Relaxed structures: Fm-3m SnTe(100) on P63/mmc BN(0001)

4 cells of SnTe(100) on 15 of BN(0001), with [01-1] along [7-5-20]; the film is strained by +2.6% and −1.3% in the plane and +0.1% along its normal. The learned potential PET-MAD placed the film on the substrate, for up to three pairs of terminations. DFT then relaxed up to 6 Å on each side of the interface, with the rest of the substrate held and the rest of the film rigid, and the same atoms of each slab alone.

The interface (90 B, 90 N, 28 Sn and 28 Te atoms), relaxed in r2SCAN+rVV10:
236
Lattice="-2.5023 8.6682 0 -8.758 -2.1671 0 0 0 53.76" pbc="T T F"
N -7.49 -1.444 7.293
B -8.741 -0.722 7.293
B -6.239 -0.722 7.293
B -3.737 -0.722 7.293
N -8.741 0.723 7.293
N -6.239 0.723 7.293
N -3.737 0.723 7.293
N -1.235 0.723 7.293
B -7.49 1.445 7.293
B -4.988 1.445 7.293
B -2.486 1.445 7.293
N -9.993 2.89 7.293
N -7.49 2.89 7.293
N -4.988 2.89 7.293
N -2.486 2.89 7.293
B -8.741 3.612 7.293
B -6.239 3.612 7.293
B -3.737 3.612 7.293
B -1.234 3.612 7.293
N -8.741 5.057 7.293
N -6.239 5.057 7.293
N -3.737 5.057 7.293
B -9.992 5.779 7.293
B -7.49 5.779 7.293
B -4.988 5.779 7.293
B -2.486 5.779 7.293
N -7.49 7.224 7.293
N -4.988 7.224 7.293
N -2.486 7.224 7.293
B -3.737 7.946 7.293
B -7.516 -1.454 10.616
N -8.768 -0.732 10.616
N -6.265 -0.732 10.616
N -3.763 -0.732 10.616
B -8.768 0.713 10.616
B -6.265 0.713 10.616
B -3.763 0.713 10.616
B -1.261 0.713 10.616
N -7.517 1.436 10.616
N -5.014 1.436 10.616
N -2.512 1.436 10.616
B -10.019 2.88 10.616
B -7.516 2.88 10.616
B -5.014 2.88 10.616
B -2.512 2.88 10.616
N -8.768 3.603 10.616
N -6.265 3.603 10.616
N -3.763 3.603 10.616
N -1.261 3.603 10.616
B -8.768 5.047 10.616
B -6.265 5.047 10.616
B -3.763 5.047 10.616
N -10.019 5.77 10.616
N -7.517 5.77 10.616
N -5.014 5.77 10.616
N -2.512 5.77 10.616
B -7.516 7.214 10.616
B -5.014 7.214 10.616
B -2.512 7.214 10.616
N -3.763 7.937 10.616
N -7.507 -1.445 13.985
B -8.758 -0.722 13.985
B -6.256 -0.722 13.985
B -3.753 -0.722 13.985
N -8.758 0.722 13.985
N -6.256 0.722 13.985
N -3.753 0.722 13.985
N -1.251 0.722 13.985
B -7.507 1.445 13.985
B -5.005 1.445 13.985
B -2.502 1.445 13.985
N -10.009 2.889 13.985
N -7.507 2.889 13.985
N -5.005 2.889 13.985
N -2.502 2.889 13.985
B -8.758 3.612 13.985
B -6.256 3.612 13.985
B -3.753 3.612 13.985
B -1.251 3.612 13.985
N -8.758 5.056 13.985
N -6.256 5.056 13.985
N -3.753 5.056 13.985
B -10.009 5.779 13.985
B -7.507 5.779 13.985
B -5.005 5.779 13.985
B -2.502 5.779 13.985
N -7.507 7.223 13.985
N -5.005 7.223 13.985
N -2.502 7.223 13.985
B -3.753 7.946 13.985
B -7.507 -1.445 17.221
N -8.758 -0.722 17.221
N -6.256 -0.722 17.221
N -3.753 -0.722 17.221
B -8.758 0.722 17.221
B -6.256 0.722 17.221
B -3.753 0.722 17.221
B -1.251 0.722 17.221
N -7.507 1.445 17.221
N -5.005 1.445 17.221
N -2.502 1.445 17.221
B -10.009 2.889 17.221
B -7.507 2.889 17.221
B -5.005 2.889 17.221
B -2.502 2.889 17.221
N -8.758 3.612 17.221
N -6.256 3.612 17.221
N -3.753 3.612 17.221
N -1.251 3.612 17.221
B -8.758 5.056 17.221
B -6.256 5.056 17.221
B -3.753 5.056 17.221
N -10.009 5.779 17.221
N -7.507 5.779 17.221
N -5.005 5.779 17.221
N -2.502 5.779 17.221
B -7.507 7.223 17.221
B -5.005 7.223 17.221
B -2.502 7.223 17.221
N -3.753 7.946 17.221
N -7.515 -1.442 20.51
B -8.766 -0.72 20.511
B -6.264 -0.72 20.51
B -3.764 -0.722 20.51
N -8.766 0.725 20.51
N -6.265 0.725 20.51
N -3.763 0.722 20.51
N -1.259 0.724 20.51
B -7.516 1.447 20.508
B -5.014 1.446 20.511
B -2.512 1.444 20.509
N -10.018 2.889 20.511
N -7.515 2.892 20.51
N -5.013 2.891 20.51
N -2.512 2.888 20.511
B -8.767 3.612 20.511
B -6.264 3.614 20.509
B -3.762 3.613 20.51
B -1.261 3.611 20.508
N -8.767 5.056 20.51
N -6.264 5.058 20.509
N -3.761 5.058 20.51
B -10.017 5.782 20.507
B -7.516 5.779 20.51
B -5.013 5.78 20.509
B -2.51 5.781 20.508
N -7.517 7.223 20.511
N -5.014 7.226 20.509
N -2.509 7.226 20.511
B -3.762 7.947 20.51
N -5.005 5.777 23.747
B -7.509 -1.444 23.778
N -8.76 -0.724 23.772
N -6.256 -0.722 23.796
N -3.755 -0.725 23.792
B -8.758 0.721 23.785
B -6.256 0.724 23.778
B -3.756 0.72 23.788
B -1.253 0.723 23.776
N -7.507 1.445 23.771
N -5.006 1.445 23.771
N -2.504 1.442 23.779
B -10.01 2.886 23.787
B -7.51 2.889 23.776
B -5.004 2.889 23.784
B -2.503 2.886 23.786
N -8.76 3.61 23.779
N -6.257 3.611 23.789
N -3.753 3.612 23.789
N -1.252 3.609 23.79
B -8.761 5.055 23.788
B -6.256 5.057 23.776
B -3.755 5.057 23.773
N -10.011 5.78 23.771
N -7.509 5.776 23.792
N -2.502 5.779 23.789
B -7.507 7.22 23.794
B -5.006 7.221 23.778
B -2.502 7.223 23.781
N -3.755 7.945 23.79
Te -8.248 0.445 27.347
Te -3.959 1.576 27.347
Te -9.59 4.825 27.346
Te -5.122 5.861 27.344
Sn -5.648 -1.081 27.437
Sn -0.952 -0.178 27.443
Sn -6.584 3.069 27.442
Sn -2.518 4.334 27.431
Sn -3.889 1.531 30.349
Sn -9.52 4.781 30.349
Te -5.487 -1.153 30.412
Te -1.088 -0.085 30.414
Sn -8.322 0.474 30.351
Te -6.718 3.166 30.413
Te -2.359 4.265 30.406
Sn -5.193 5.892 30.35
Sn -5.474 -1.167 33.637
Sn -1.095 -0.084 33.637
Te -8.289 0.458 33.637
Te -3.91 1.541 33.637
Sn -6.725 3.167 33.637
Sn -2.346 4.25 33.637
Te -9.54 4.792 33.637
Te -5.161 5.875 33.637
Te -5.474 -1.167 36.81
Te -1.095 -0.084 36.81
Sn -8.289 0.458 36.81
Sn -3.91 1.541 36.81
Te -6.725 3.167 36.81
Te -2.346 4.25 36.81
Sn -9.54 4.792 36.81
Sn -5.161 5.875 36.81
Sn -5.474 -1.167 39.982
Sn -1.095 -0.084 39.982
Te -8.289 0.458 39.982
Te -3.91 1.541 39.982
Sn -6.725 3.167 39.982
Sn -2.346 4.25 39.982
Te -9.54 4.792 39.982
Te -5.161 5.875 39.982
Te -5.498 -1.169 43.214
Te -1.119 -0.085 43.214
Te -6.749 3.165 43.214
Te -2.37 4.249 43.214
Sn -8.296 0.458 43.28
Sn -3.917 1.542 43.28
Sn -9.547 4.792 43.28
Sn -5.168 5.876 43.28
Sn -5.472 -1.146 46.197
Sn -1.093 -0.063 46.197
Sn -6.723 3.188 46.197
Sn -2.345 4.271 46.197
Te -8.306 0.456 46.299
Te -3.927 1.54 46.299
Te -9.557 4.79 46.299
Te -5.178 5.874 46.299

The strained slab of Fm-3m SnTe(100) alone (28 Sn and 28 Te atoms), relaxed in r2SCAN+rVV10:
56
Lattice="-2.5023 8.6682 0 -8.758 -2.1671 0 0 0 32" pbc="T T F"
Te -8.322 0.493 6.53
Te -3.944 1.576 6.53
Te -9.574 4.826 6.53
Te -5.195 5.91 6.53
Sn -5.315 -1.237 6.65
Sn -0.937 -0.155 6.651
Sn -6.567 3.095 6.651
Sn -2.187 4.18 6.651
Sn -8.24 0.446 9.533
Sn -3.86 1.528 9.534
Sn -9.49 4.779 9.534
Sn -5.112 5.864 9.533
Te -5.5 -1.138 9.61
Te -1.121 -0.054 9.611
Te -6.751 3.196 9.61
Te -2.372 4.28 9.61
Sn -5.433 -1.173 12.826
Sn -1.054 -0.09 12.826
Te -8.248 0.452 12.826
Te -3.869 1.536 12.826
Sn -6.684 3.161 12.826
Sn -2.305 4.245 12.826
Te -9.5 4.786 12.826
Te -5.121 5.87 12.826
Te -5.433 -1.173 15.998
Te -1.054 -0.09 15.998
Sn -8.248 0.452 15.998
Sn -3.869 1.536 15.998
Te -6.684 3.161 15.998
Te -2.305 4.245 15.998
Sn -9.5 4.786 15.998
Sn -5.121 5.87 15.998
Sn -5.433 -1.173 19.17
Sn -1.054 -0.09 19.17
Te -8.248 0.452 19.17
Te -3.869 1.536 19.17
Sn -6.684 3.161 19.17
Sn -2.305 4.245 19.17
Te -9.5 4.786 19.17
Te -5.121 5.87 19.17
Te -5.457 -1.174 22.402
Te -1.078 -0.091 22.402
Te -6.708 3.16 22.402
Te -2.329 4.243 22.402
Sn -8.256 0.453 22.468
Sn -3.877 1.536 22.468
Sn -9.507 4.787 22.468
Sn -5.128 5.87 22.468
Sn -5.432 -1.152 25.386
Sn -1.053 -0.068 25.386
Sn -6.683 3.182 25.386
Sn -2.304 4.266 25.386
Te -8.265 0.451 25.488
Te -3.886 1.534 25.488
Te -9.517 4.785 25.488
Te -5.138 5.868 25.488
